Relaxed point defects in ScTaO4 (I41md)

Each is one defect in a periodic cell, named by the atoms that it adds and removes. Nearby atoms may have rearranged, and its site needn't be the most stable one. Unless it was free, the lattice is the bulk crystal's, which may come from another functional.

One Sc vacancy (O48Sc11Ta12, charge -3), loosely relaxed in r2SCAN:
71
Lattice="6.7284 -6.7284 0 3.3642 -3.3642 9.432 -3.3642 -10.0926 3.144" pbc="T T T"
Ta 6.723 -6.734 0.11
O 6.739 -8.148 1.427
O 0.021 -5.413 1.555
Ta 0.006 -3.332 1.575
O 3.381 -8.802 1.738
Sc 3.397 -6.738 1.664
O 3.389 -4.661 1.734
O -1.336 -10.074 3.13
O 1.337 -10.077 3.139
O 5.393 -10.129 3.115
O 1.345 -3.402 3.122
Sc 0.01 -13.455 3.189
Ta 3.353 -10.115 3.159
Sc 0.018 -6.73 3.211
O 2.064 -13.395 3.3
O 4.679 -13.396 3.293
O 2.065 -6.729 3.318
O 4.65 -6.73 3.276
O 3.36 -15.407 4.57
Ta 3.385 -13.5 4.723
O 3.363 -11.404 4.697
O 3.382 -8.762 4.701
Ta 3.475 -6.727 4.66
O 3.385 -4.691 4.704
Sc -0.051 -10.083 4.818
Sc 6.726 -10.082 4.774
O -0.017 -12.159 4.879
O -0.009 -8.021 4.882
O 0.013 -5.432 4.879
O 6.731 -8.117 4.976
Ta 0.009 -13.455 6.297
O 2.027 -13.416 6.264
O 4.704 -13.422 6.255
Ta 0.052 -6.711 6.302
O 2.019 -6.737 6.295
O 4.691 -6.735 6.288
O -1.284 -10.095 6.429
Sc 3.349 -10.094 6.365
Sc 3.358 -3.369 6.411
O 1.303 -10.087 6.457
O 5.421 -10.124 6.46
O 8.022 -10.133 6.461
Ta -0.099 -10.093 7.809
O 6.701 -14.785 7.851
Sc 3.382 -13.458 7.909
O -0.018 -12.132 7.85
O 6.725 -12.131 7.854
Ta 6.714 -10.046 7.873
O 6.741 -8.076 7.872
Sc 3.368 -6.711 7.927
O 3.364 -11.385 8.024
O 3.375 -8.796 8.023
O 3.379 -4.662 8.021
O 3.365 -15.426 8.121
Ta 3.368 -16.814 9.294
O 5.407 -16.82 9.434
O 1.348 -10.092 9.431
O 5.398 -10.111 9.423
O 8.064 -10.114 9.416
Sc 6.731 -13.454 9.505
Ta 3.331 -10.089 9.452
O 2.066 -13.418 9.598
O 4.67 -13.423 9.61
O 2.058 -6.792 9.585
O 4.677 -6.789 9.584
O 3.355 -15.469 11.019
Ta 3.356 -13.495 11.008
O 3.366 -11.428 10.999
Sc 6.735 -16.85 11.072
O 6.713 -14.758 11.162
O -0.012 -12.166 11.166

One Ta vacancy (O48Sc12Ta11, charge -5), loosely relaxed in r2SCAN:
71
Lattice="6.7284 -6.7284 0 3.3642 -3.3642 9.432 -3.3642 -10.0926 3.144" pbc="T T T"
Sc 3.358 -3.362 0.078
Sc 3.408 -6.733 1.602
O -0.006 -5.444 1.577
Ta 0.001 -3.297 1.588
O 3.405 -4.656 1.743
O 3.391 -8.791 1.754
O 6.748 -8.217 1.815
O -1.19 -10.087 3.119
O 1.378 -10.101 3.127
O 5.382 -10.207 3.158
Ta 3.361 -10.146 3.156
Sc -0.02 -6.753 3.2
O 1.363 -3.473 3.174
Ta 3.362 -3.373 3.2
O 2.041 -13.408 3.319
O 4.662 -13.423 3.331
O 2.05 -6.75 3.302
O 4.657 -6.747 3.301
Ta 3.341 -13.524 4.731
O 3.345 -11.389 4.72
Sc -0.047 -10.105 4.744
O 3.383 -8.755 4.684
Ta 3.359 -6.726 4.712
O 3.394 -4.725 4.679
Sc 6.689 -10.103 4.804
O -0.038 -12.168 4.889
O -0.034 -8.033 4.882
O 6.76 -8.038 4.866
O 0.03 -5.443 4.862
O 3.342 -15.333 4.956
O 2.014 -6.796 6.232
O 4.718 -6.801 6.223
Sc 3.366 -16.821 6.26
Ta 6.724 -13.452 6.296
O 4.727 -13.351 6.293
O 2.008 -13.347 6.322
O -1.294 -10.058 6.447
O 1.306 -10.066 6.44
Sc 3.399 -10.089 6.358
O 5.422 -10.1 6.448
O 8.003 -10.099 6.397
O 6.721 -14.771 7.832
O -0.027 -12.092 7.822
O 6.754 -12.123 7.827
O 6.74 -8.044 7.827
O 3.388 -4.806 7.793
Ta 0.016 -10.11 7.855
Ta 6.847 -10.072 7.909
Sc 3.366 -6.639 7.938
O 3.333 -15.504 8.006
Sc 3.412 -13.429 7.955
O 3.343 -11.379 8.029
O 3.375 -8.794 7.998
Ta 3.365 -16.809 9.392
O 5.373 -16.741 9.364
O 5.355 -10.083 9.409
O 7.922 -10.095 9.412
O 1.339 -10.01 9.371
Ta 3.375 -10.036 9.432
O 2.101 -13.451 9.542
Sc 6.712 -13.434 9.517
O 4.688 -13.443 9.588
O 2.06 -6.755 9.615
O 4.681 -6.782 9.615
Sc 0.007 -13.455 9.709
O -0.009 -12.002 10.93
O 3.359 -15.501 10.97
O 3.358 -11.428 10.968
Sc 6.721 -16.897 11.074
O 6.724 -14.738 11.136
Ta 3.259 -13.454 11.056

One Ta vacancy (O48Sc12Ta11, charge -4, atomic moments summing to 0.8 μB), loosely relaxed in r2SCAN:
71
Lattice="6.7284 -6.7284 0 3.3642 -3.3642 9.432 -3.3642 -10.0926 3.144" pbc="T T T"
Sc 3.356 -3.361 0.069
Sc 3.422 -6.732 1.596
O -0.012 -5.439 1.572
Ta 0.001 -3.289 1.594
O 3.404 -4.656 1.733
O 3.394 -8.788 1.757
O 6.749 -8.21 1.806
O -1.198 -10.087 3.109
O 1.378 -10.097 3.129
O 5.382 -10.199 3.152
Ta 3.359 -10.129 3.168
Sc -0.016 -6.744 3.204
O 1.36 -3.469 3.167
Ta 3.36 -3.37 3.176
O 2.049 -13.424 3.302
O 4.656 -13.438 3.316
O 2.056 -6.743 3.304
O 4.657 -6.74 3.31
Ta 3.338 -13.532 4.735
O 3.348 -11.392 4.712
Sc -0.057 -10.099 4.74
O 3.383 -8.751 4.697
Ta 3.356 -6.727 4.712
O 3.391 -4.716 4.679
Sc 6.684 -10.102 4.805
O 3.343 -15.34 4.947
O -0.037 -12.165 4.879
O -0.021 -8.029 4.885
O 6.743 -8.037 4.874
O 0.029 -5.442 4.865
Sc 3.366 -16.821 6.266
Ta 6.72 -13.45 6.299
O 2.009 -13.35 6.315
O 4.726 -13.357 6.289
O 2.026 -6.765 6.258
O 4.705 -6.76 6.256
O 1.303 -10.073 6.441
Sc 3.398 -10.111 6.362
O 5.42 -10.103 6.449
O 8.01 -10.096 6.399
O -1.294 -10.063 6.455
O 6.727 -14.774 7.841
O -0.025 -12.098 7.821
O 6.752 -12.121 7.827
O 6.73 -8.048 7.828
O 3.388 -4.774 7.785
Ta 0.021 -10.101 7.852
Ta 6.839 -10.072 7.909
O 3.348 -15.507 8.013
Sc 3.412 -13.434 7.957
O 3.34 -11.383 8.034
O 3.358 -8.801 8.006
Sc 3.36 -6.717 7.957
Ta 3.367 -16.81 9.397
O 5.384 -16.778 9.395
O 5.353 -10.086 9.412
O 7.932 -10.097 9.4
O 1.326 -10.049 9.4
O 2.094 -13.455 9.548
Sc 6.709 -13.42 9.516
Ta 3.38 -10.057 9.452
Sc 0.009 -13.455 9.608
O 4.688 -13.44 9.587
O 4.672 -6.771 9.598
O 2.065 -6.739 9.6
O -0.01 -12.038 10.925
O 3.369 -15.499 10.973
O 3.36 -11.431 10.974
Sc 6.725 -16.822 11.088
O 6.727 -14.736 11.141
Ta 3.271 -13.46 11.058

One interstitial Sc atom (O48Sc13Ta12, charge +2, atomic moments summing to 0.8 μB), loosely relaxed in r2SCAN:
73
Lattice="6.7284 -6.7284 0 3.3642 -3.3642 9.432 -3.3642 -10.0926 3.144" pbc="T T T"
Ta 0.05 -0.076 0.017
O -0.057 -5.448 1.517
Ta -0.072 -3.513 1.54
Sc 3.369 -6.765 1.637
O 3.43 -4.692 1.618
O 6.883 -8.041 1.717
O 3.361 -8.802 1.763
O 1.358 -10.179 3.1
Ta 3.359 -10.156 3.111
O -1.292 -10.145 3.149
O 5.386 -10.102 3.111
O 1.303 -3.668 3.147
Sc -0.01 -13.363 3.229
Sc 0.017 -6.749 3.209
Ta 3.494 -3.64 3.184
Sc 1.632 -1.68 3.226
O 4.681 -13.439 3.274
O 2.068 -13.338 3.325
O 2.077 -6.685 3.302
O 4.644 -6.675 3.304
O 3.351 -15.433 4.575
Ta 3.414 -13.403 4.686
O 3.441 -11.403 4.738
O 3.336 -8.772 4.666
O 6.876 -8.015 4.708
Ta 3.341 -6.802 4.736
Sc 6.563 -10.189 4.835
Sc 0.142 -10.035 4.752
O 3.429 -4.734 4.802
O 0.076 -8.02 4.855
O -0.05 -5.459 4.896
O -0.12 -12.154 5.014
O 4.745 -6.889 6.24
O 2.093 -13.579 6.273
O 4.722 -13.552 6.272
Ta 6.753 -6.798 6.292
Ta 0.015 -6.739 6.302
O 2.05 -6.741 6.28
Sc 3.236 -16.381 6.351
O 8.01 -10.081 6.409
Sc 3.385 -10.033 6.37
O -1.285 -9.835 6.449
O 1.326 -10.105 6.457
O 5.432 -10.029 6.506
O -0.114 -12.092 7.753
O 6.716 -12.109 7.802
O 6.804 -14.761 7.896
Sc 3.424 -13.424 7.942
Ta 6.804 -10.074 7.885
Ta 0.122 -9.99 7.934
O 6.795 -8.056 7.892
Sc 3.417 -6.731 7.918
O 3.382 -11.389 7.97
O 3.416 -4.667 7.976
O 3.331 -15.475 8.141
O 3.351 -8.799 8.072
O 5.416 -16.858 9.388
O 1.356 -10.162 9.436
Ta 3.434 -10.163 9.422
O 8.102 -10.215 9.43
O 5.416 -10.125 9.414
Sc -0.013 -13.389 9.511
Sc 6.723 -13.379 9.5
O 2.064 -13.386 9.574
O 4.672 -13.448 9.6
O 2.064 -6.673 9.559
O 4.655 -6.727 9.624
O 3.345 -15.511 10.921
Ta 3.336 -13.477 10.98
O 3.401 -11.452 11.007
Sc 6.701 -16.848 11.083
O 6.768 -14.765 11.109
O -0.001 -12.183 11.224

One interstitial Ta atom (O48Sc12Ta13, charge +5), loosely relaxed in r2SCAN:
73
Lattice="6.7284 -6.7284 0 3.3642 -3.3642 9.432 -3.3642 -10.0926 3.144" pbc="T T T"
O 6.769 -8.074 1.53
O -0.058 -5.375 1.535
Ta -0.003 -3.371 1.49
Sc 3.214 -6.705 1.641
O 3.203 -8.772 1.713
O 3.321 -4.623 1.729
O -1.419 -10.037 3.142
Ta 3.543 -9.964 3.134
O 5.42 -9.945 3.098
O 4.638 -13.496 3.225
Sc 6.593 -6.861 3.242
O 4.579 -6.73 3.249
Sc -0.016 -6.644 3.175
Ta 3.178 -3.458 3.224
O 1.266 -3.43 3.152
O 2.006 -6.644 3.349
O 1.146 -10.181 3.4
O 2.043 -13.303 3.489
O 3.443 -15.573 4.736
O 3.573 -11.337 4.712
O 3.326 -8.702 4.691
Ta 3.347 -6.712 4.708
O 3.402 -4.649 4.724
Ta 3.602 -13.706 4.757
Sc 1.645 -11.699 4.777
Sc 6.694 -10.083 4.819
Ta -0.46 -9.874 4.793
O -0.306 -12.068 4.869
O -0.174 -8.029 4.858
O 6.697 -8.02 4.921
O -0.104 -5.43 4.881
O 1.98 -13.277 6.127
O 1.154 -10.165 6.17
O 1.966 -6.714 6.219
O 4.673 -13.482 6.346
O 4.649 -6.737 6.29
Ta 6.744 -13.318 6.382
O 7.997 -10.122 6.443
O -1.389 -10.032 6.435
Sc 3.412 -9.912 6.406
O 5.411 -10.035 6.481
O 6.781 -14.817 7.779
O -0.018 -12.08 7.777
O 6.792 -8.044 7.82
Sc 3.217 -13.406 7.915
O 6.694 -12.114 7.869
Ta 0.025 -10.073 7.949
Ta 6.715 -10.017 7.858
Sc 3.264 -6.718 7.894
O 3.241 -15.501 7.969
O 3.256 -11.341 7.974
O 3.313 -4.646 7.966
O 3.222 -8.765 8.06
O 5.374 -16.763 9.32
Ta 3.281 -16.73 9.4
Ta 9.914 -10.177 9.386
O 1.254 -10.114 9.447
Ta 3.346 -10.122 9.439
O 5.324 -10.034 9.371
Sc 6.622 -6.826 9.443
O 4.604 -13.466 9.535
Sc 6.666 -13.501 9.516
Sc -0.03 -13.328 9.518
O 7.977 -10.111 9.477
O 4.609 -6.749 9.505
O 2.003 -6.682 9.612
O 2.033 -13.421 9.675
O 3.393 -15.48 11.01
Ta 3.398 -13.451 10.976
O 3.415 -11.424 11.008
Sc 6.577 -16.774 11.108
O 6.598 -18.854 11.235
O 6.642 -14.704 11.247

One interstitial Ta atom (O48Sc12Ta13, charge +4, atomic moments summing to 0.8 μB), loosely relaxed in r2SCAN:
73
Lattice="6.7284 -6.7284 0 3.3642 -3.3642 9.432 -3.3642 -10.0926 3.144" pbc="T T T"
O 6.757 -8.059 1.539
O -0.061 -5.376 1.545
Ta -0.014 -3.367 1.515
Sc 3.231 -6.705 1.642
O 3.239 -8.764 1.699
O 3.331 -4.628 1.729
O -1.403 -10.029 3.137
Ta 3.485 -9.976 3.123
O 5.391 -9.963 3.096
O 4.635 -13.505 3.214
Sc 6.609 -6.807 3.232
Sc -0.02 -6.672 3.183
Ta 3.193 -3.45 3.215
O 1.254 -3.436 3.158
O 1.219 -10.154 3.337
O 2.01 -6.66 3.338
O 4.585 -6.725 3.261
O 2.02 -13.287 3.464
O 3.378 -15.526 4.72
O 3.587 -11.369 4.714
O 3.317 -8.711 4.692
Ta 3.34 -6.711 4.71
O 3.368 -4.663 4.728
Ta 3.586 -13.632 4.753
Sc 1.615 -11.681 4.795
Sc 6.674 -10.085 4.806
Ta -0.4 -9.946 4.795
O -0.354 -12.085 4.882
O -0.132 -8.038 4.869
O 6.694 -8.014 4.901
O -0.1 -5.434 4.877
O 1.959 -13.29 6.153
O 1.192 -10.155 6.232
O 1.976 -6.712 6.235
O 4.673 -13.494 6.35
Ta 6.741 -13.364 6.348
O 4.649 -6.74 6.289
Ta 6.646 -6.658 6.256
O 7.992 -10.116 6.433
O -1.379 -10.015 6.442
Sc 3.409 -9.909 6.411
O 5.405 -10.041 6.475
O 6.786 -14.813 7.795
O -0.028 -12.084 7.785
O 6.689 -12.12 7.848
O 6.774 -8.054 7.814
Sc 3.224 -13.404 7.913
Ta 0.017 -10.073 7.947
Ta 6.715 -10.048 7.852
Sc 3.273 -6.703 7.911
O 3.239 -15.494 7.986
O 3.27 -11.337 7.983
O 3.322 -4.634 7.987
O 3.246 -8.758 8.066
O 5.367 -16.767 9.328
O 1.261 -10.111 9.445
Ta 9.933 -10.139 9.407
O 5.331 -10.036 9.375
Sc 6.624 -6.838 9.44
O 4.606 -13.466 9.536
Sc 6.673 -13.487 9.503
Sc -0.036 -13.351 9.52
Ta 3.344 -10.111 9.451
O 7.984 -10.106 9.461
O 4.606 -6.745 9.527
O 2.005 -6.68 9.609
O 2.033 -13.418 9.664
O 3.378 -15.482 11.009
Ta 3.393 -13.457 10.979
O 3.419 -11.429 11.001
Sc 6.578 -16.774 11.105
O 6.6 -18.85 11.215
O 6.647 -14.706 11.221

O in place of one Sc atom (O49Sc11Ta12, charge +1), loosely relaxed in r2SCAN:
72
Lattice="6.7284 -6.7284 0 3.3642 -3.3642 9.432 -3.3642 -10.0926 3.144" pbc="T T T"
Ta 6.722 -6.737 0.06
O 6.727 -8.103 1.449
O -0.001 -5.422 1.549
Ta -0.009 -3.298 1.567
O 3.361 -8.799 1.717
Sc 3.465 -6.724 1.665
O 3.363 -4.649 1.735
O -1.339 -10.106 3.093
O 1.312 -10.084 3.104
Ta 3.37 -10.078 3.138
O 5.371 -10.132 3.113
O 1.307 -3.398 3.124
Sc -0.027 -13.426 3.239
Sc 0.005 -6.766 3.19
Ta 3.328 -3.385 3.16
O 2.032 -13.427 3.344
O 4.661 -13.374 3.322
O 2.074 -6.745 3.292
O 4.682 -6.701 3.309
O 3.351 -15.375 4.559
Ta 3.448 -6.722 4.64
O 3.312 -11.384 4.715
Sc 0.019 -10.116 4.689
O 3.365 -8.752 4.711
O 3.336 -4.679 4.698
Ta 3.378 -13.398 4.765
Sc 6.683 -10.152 4.76
O -0.077 -12.138 4.899
O -0.062 -8.079 4.876
O 0.009 -5.481 4.875
O 6.716 -8.143 4.991
O 2.005 -13.422 6.289
O 4.687 -13.436 6.269
Ta 6.713 -6.952 6.344
Ta 0.068 -6.775 6.267
O 2.009 -6.772 6.303
O 4.75 -6.659 6.252
O 8.009 -10.157 6.437
O 1.159 -10.097 6.443
Sc 3.306 -10.058 6.37
Sc 3.349 -3.379 6.397
O 5.175 -16.698 6.513
O 5.394 -10.137 6.483
O 3.9 -16.312 6.608
O 3.662 -15.612 7.753
O 6.684 -14.839 7.845
O -0.081 -12.073 7.838
Ta 6.749 -10.226 7.836
Sc 3.368 -13.351 7.903
O 6.709 -12.177 7.856
O 6.742 -8.096 7.862
Sc 3.361 -6.705 7.929
O 3.307 -11.362 8.027
O 3.347 -8.791 8.028
O 3.355 -4.663 8.012
Ta 0.119 -10.1 8.056
O 5.385 -16.821 9.422
O 5.426 -10.108 9.431
O 8.062 -10.103 9.385
O 2.064 -13.539 9.522
O 4.645 -13.485 9.548
Sc 6.716 -13.503 9.525
O 1.33 -10.075 9.467
Ta 3.5 -10.053 9.477
O 2.048 -6.772 9.583
O 4.655 -6.78 9.582
O 3.335 -11.451 10.944
O 3.377 -15.5 10.975
Ta 3.34 -13.521 10.961
O 0.001 -12.161 11.142
Sc 6.686 -16.85 11.165
O 6.686 -14.763 11.182

O in place of one Sc atom (O49Sc11Ta12, charge -1), loosely relaxed in r2SCAN:
72
Lattice="6.7284 -6.7284 0 3.3642 -3.3642 9.432 -3.3642 -10.0926 3.144" pbc="T T T"
Ta 6.703 -6.734 0.066
O 6.758 -8.124 1.432
O 0.006 -5.418 1.544
Ta 0.002 -3.295 1.563
O 3.348 -8.802 1.735
Sc 3.431 -6.732 1.666
O 3.378 -4.652 1.727
O -1.349 -10.102 3.097
O 1.295 -10.087 3.139
O 5.37 -10.128 3.101
O 1.318 -3.408 3.128
Sc -0.006 -13.43 3.228
Ta 3.345 -10.111 3.151
Sc -0.007 -6.742 3.192
Ta 3.344 -3.381 3.166
O 2.036 -13.355 3.304
O 4.665 -13.373 3.299
O 2.055 -6.742 3.298
O 4.647 -6.72 3.29
O 3.31 -15.372 4.456
Ta 3.439 -6.738 4.645
Ta 3.365 -13.475 4.731
O 3.332 -11.397 4.702
O 3.363 -8.762 4.709
O 3.342 -4.697 4.69
Sc -0.066 -10.098 4.751
Sc 6.68 -10.149 4.751
O -0.071 -12.144 4.904
O -0.049 -8.057 4.87
O 0.011 -5.47 4.88
O 6.7 -8.166 5.034
O 2.016 -13.446 6.279
O 4.693 -13.423 6.253
Ta 6.715 -6.9 6.305
Ta 0.049 -6.773 6.283
O 2.01 -6.765 6.289
O 4.73 -6.673 6.258
O 8.006 -10.153 6.436
O 1.194 -10.114 6.437
Sc 3.309 -10.092 6.358
Sc 3.358 -3.394 6.386
O 5.388 -10.149 6.474
O -1.425 -9.999 6.585
O 3.946 -16.171 6.669
O -0.017 -12.111 7.842
Ta 6.732 -10.173 7.838
O 6.72 -14.807 7.862
Sc 3.39 -13.394 7.898
O 6.706 -12.157 7.85
O 6.741 -8.094 7.869
Sc 3.356 -6.709 7.921
O 3.66 -15.559 7.96
O 3.316 -11.38 8.024
Ta 0.057 -10.104 7.99
O 3.345 -8.801 8.01
O 3.352 -4.671 7.991
O 5.4 -16.863 9.44
O 1.326 -10.067 9.441
O 5.397 -10.11 9.421
O 8.047 -10.14 9.39
O 2.077 -13.533 9.532
Sc 6.729 -13.476 9.52
Ta 3.437 -10.061 9.466
O 4.657 -13.446 9.579
O 2.054 -6.774 9.581
O 4.664 -6.793 9.57
O 3.369 -15.494 10.98
Ta 3.345 -13.511 10.98
O 3.326 -11.448 10.956
Sc 6.701 -16.858 11.13
O -0.002 -12.177 11.118
O 6.687 -14.759 11.164

O in place of one Sc atom (O49Sc11Ta12, charge -3), loosely relaxed in r2SCAN:
72
Lattice="6.7284 -6.7284 0 3.3642 -3.3642 9.432 -3.3642 -10.0926 3.144" pbc="T T T"
Sc 3.361 -3.385 0.049
Ta 6.688 -6.734 0.19
O 0.332 -1.516 1.308
O 0.042 -5.428 1.563
Ta 0.035 -3.381 1.59
O 3.289 -8.817 1.73
Sc 3.496 -6.76 1.693
O 3.414 -4.665 1.748
O 5.349 -7.256 2.435
Ta 3.349 -10.104 3.147
O 5.401 -10.142 3.096
O -1.319 -10.021 3.107
O 1.356 -3.425 3.147
O 1.334 -10.093 3.161
Sc 0.021 -6.755 3.212
O 2.065 -13.393 3.303
O 4.69 -13.331 3.297
O 2.073 -6.742 3.334
O 4.701 -6.447 3.449
O 3.471 -15.348 4.564
Ta 3.369 -13.454 4.708
O 3.362 -11.377 4.711
O 3.433 -8.706 4.666
O 3.346 -4.682 4.744
Sc -0.088 -10.089 4.812
Sc 6.725 -10.077 4.779
Ta 3.313 -6.68 4.806
O -0.032 -12.17 4.883
O -0.014 -8.023 4.898
O 0.032 -5.438 4.89
O 6.718 -8.111 4.98
Ta 0.013 -13.456 6.302
O 2.03 -13.41 6.27
O 4.702 -13.398 6.279
Ta 6.68 -13.436 6.316
O 2.025 -6.756 6.302
O 4.686 -6.719 6.313
O 1.299 -10.08 6.444
Sc 3.342 -10.053 6.362
O 5.411 -10.126 6.447
O -1.285 -10.096 6.452
O 8.017 -10.127 6.453
O 6.737 -12.134 7.849
Ta -0.085 -10.103 7.817
O 6.717 -14.785 7.853
Sc 3.352 -13.454 7.939
O 0.003 -12.128 7.855
Ta 6.696 -10.038 7.868
O 6.755 -8.078 7.863
O 3.379 -11.375 8.005
O 3.357 -8.79 8.025
Sc 3.394 -6.686 7.977
O 3.386 -4.644 8.041
O 3.398 -15.42 8.132
Ta 3.366 -16.813 9.297
O 5.416 -16.827 9.44
O 1.367 -10.098 9.439
Ta 3.357 -10.101 9.445
O 5.422 -10.111 9.425
O 8.078 -10.113 9.354
Sc 6.717 -13.462 9.505
Sc -0.016 -13.426 9.609
O 2.062 -13.416 9.605
O 4.663 -13.423 9.607
O 4.695 -6.927 9.556
O 2.063 -6.748 9.625
O 3.35 -15.475 11.03
Ta 3.347 -13.502 11.028
O 3.383 -11.424 10.992
Sc 6.759 -16.859 11.067
O 6.714 -14.758 11.164
O 0.006 -12.159 11.213

O in place of one Sc atom (O49Sc11Ta12, charge -5), loosely relaxed in r2SCAN:
72
Lattice="6.7284 -6.7284 0 3.3642 -3.3642 9.432 -3.3642 -10.0926 3.144" pbc="T T T"
Sc 3.337 -3.418 0.071
Ta 6.733 -6.782 0.194
O 1.138 -1.251 1.347
O 5.603 -7.969 1.384
O 0.012 -5.4 1.603
Ta -0.02 -2.868 1.595
Sc 3.713 -6.837 1.669
O 3.223 -8.825 1.78
O 3.393 -4.714 1.789
O -1.311 -9.774 2.997
O 5.385 -10.034 3.114
O 1.331 -3.305 3.118
O 1.298 -10.123 3.206
Ta 3.292 -10.124 3.201
Sc 0.047 -6.732 3.205
Ta 3.35 -3.414 3.182
O 2.058 -13.426 3.323
O 4.689 -13.412 3.342
O 2.099 -6.756 3.313
O 4.692 -6.643 3.429
O 3.366 -15.412 4.633
O 3.366 -11.422 4.721
O 3.361 -8.765 4.737
Ta 3.412 -6.736 4.71
Ta 3.364 -13.519 4.753
Sc -0.36 -10.203 4.826
Sc 6.697 -10.09 4.773
O 3.317 -4.682 4.759
O 0.116 -12.214 4.925
O -0.027 -8.061 4.935
O 0.04 -5.445 4.891
O 6.731 -8.104 4.971
O 2.039 -13.457 6.312
O 4.709 -13.406 6.287
Ta 0.038 -6.749 6.311
O 2.011 -6.729 6.341
O 4.686 -6.706 6.309
O 1.257 -10.116 6.442
Sc 3.313 -10.135 6.416
O 5.394 -10.117 6.423
O 8.006 -10.109 6.45
O -1.326 -10.028 6.592
O 6.636 -8.033 7.839
O 6.744 -14.772 7.89
Sc 3.384 -13.411 7.95
O 0.008 -12.136 7.888
O 6.73 -12.105 7.886
Ta -0.027 -10.112 7.862
Ta 6.683 -10.042 7.873
O 3.383 -8.794 8.005
Sc 3.397 -6.741 7.973
O 3.358 -11.36 8.065
O 3.378 -4.663 8.088
O 3.373 -15.39 8.184
Ta 3.368 -16.821 9.309
O 8.045 -9.832 9.265
O 5.434 -10.081 9.445
O 5.41 -16.826 9.483
Sc 6.763 -13.463 9.534
O 1.369 -10.065 9.473
Ta 3.396 -9.988 9.544
Sc -0.018 -13.432 9.612
O 2.068 -13.415 9.619
O 4.695 -13.418 9.61
O 2.094 -6.796 9.601
O 4.642 -6.816 9.623
Ta 3.373 -13.48 11.026
O 3.459 -11.392 10.97
Sc 6.758 -16.879 11.105
O 3.338 -15.453 11.083
O 6.721 -14.765 11.202
O -0.006 -12.163 11.196

O in place of one Sc atom (O49Sc11Ta12, charge -2, atomic moments summing to 0.9 μB), loosely relaxed in r2SCAN:
72
Lattice="6.7284 -6.7284 0 3.3642 -3.3642 9.432 -3.3642 -10.0926 3.144" pbc="T T T"
O 0.206 -1.455 1.357
Sc 3.435 -6.724 1.636
O 0.046 -5.422 1.568
Ta 0.026 -3.361 1.6
O 3.327 -8.801 1.743
O 3.401 -4.656 1.724
O 5.213 -7.436 2.738
O 5.411 -10.137 3.102
O -1.313 -10.018 3.118
O 1.353 -3.412 3.145
Ta 3.392 -16.832 3.229
Sc 0.005 -13.452 3.177
O 1.346 -10.089 3.153
Ta 3.346 -10.124 3.153
Sc 0.032 -6.747 3.218
O 2.066 -13.385 3.271
O 4.688 -13.407 3.316
O 2.118 -6.745 3.323
O 4.746 -6.375 3.425
O 3.334 -15.418 4.586
Ta 3.331 -13.512 4.683
O 3.366 -11.389 4.7
O 3.44 -8.692 4.677
O 3.364 -4.71 4.717
Sc -0.054 -10.078 4.809
Sc 6.722 -10.08 4.791
O -0.021 -12.158 4.876
O 0.016 -8.014 4.906
Ta 3.234 -6.708 4.891
O 0.042 -5.439 4.892
O 6.733 -8.102 4.963
Ta 0.003 -13.449 6.283
O 2.027 -13.416 6.261
O 4.673 -13.416 6.266
Ta 6.611 -13.426 6.324
O 2.02 -6.733 6.338
O 4.68 -6.722 6.285
O -1.279 -10.088 6.444
O 1.306 -10.075 6.445
Sc 3.36 -10.086 6.37
O 5.427 -10.124 6.463
O 8.033 -10.126 6.456
O 6.716 -14.774 7.845
O 0.003 -12.133 7.841
O 6.732 -12.132 7.845
Ta -0.081 -10.093 7.812
Sc 3.332 -13.45 7.934
Ta 6.729 -10.024 7.871
O 6.752 -8.072 7.863
O 3.391 -11.379 8.017
O 3.388 -8.792 8.022
Sc 3.428 -6.711 8.003
O 3.403 -4.66 8.008
O 3.393 -15.426 8.098
Ta 3.374 -16.808 9.282
O 5.418 -16.812 9.429
O 1.378 -10.088 9.435
Ta 3.349 -10.089 9.449
O 5.435 -10.102 9.436
O 8.089 -10.125 9.396
Sc 6.744 -13.442 9.503
Sc -0.003 -13.433 9.555
O 2.07 -13.409 9.605
O 4.677 -13.429 9.597
O 4.702 -6.857 9.589
O 2.078 -6.764 9.613
Sc 6.771 -16.845 11.047
O 3.343 -15.459 11.015
Ta 3.376 -13.491 11.004
O 3.399 -11.42 10.997
O 6.729 -14.753 11.161
O 0.009 -12.152 11.164
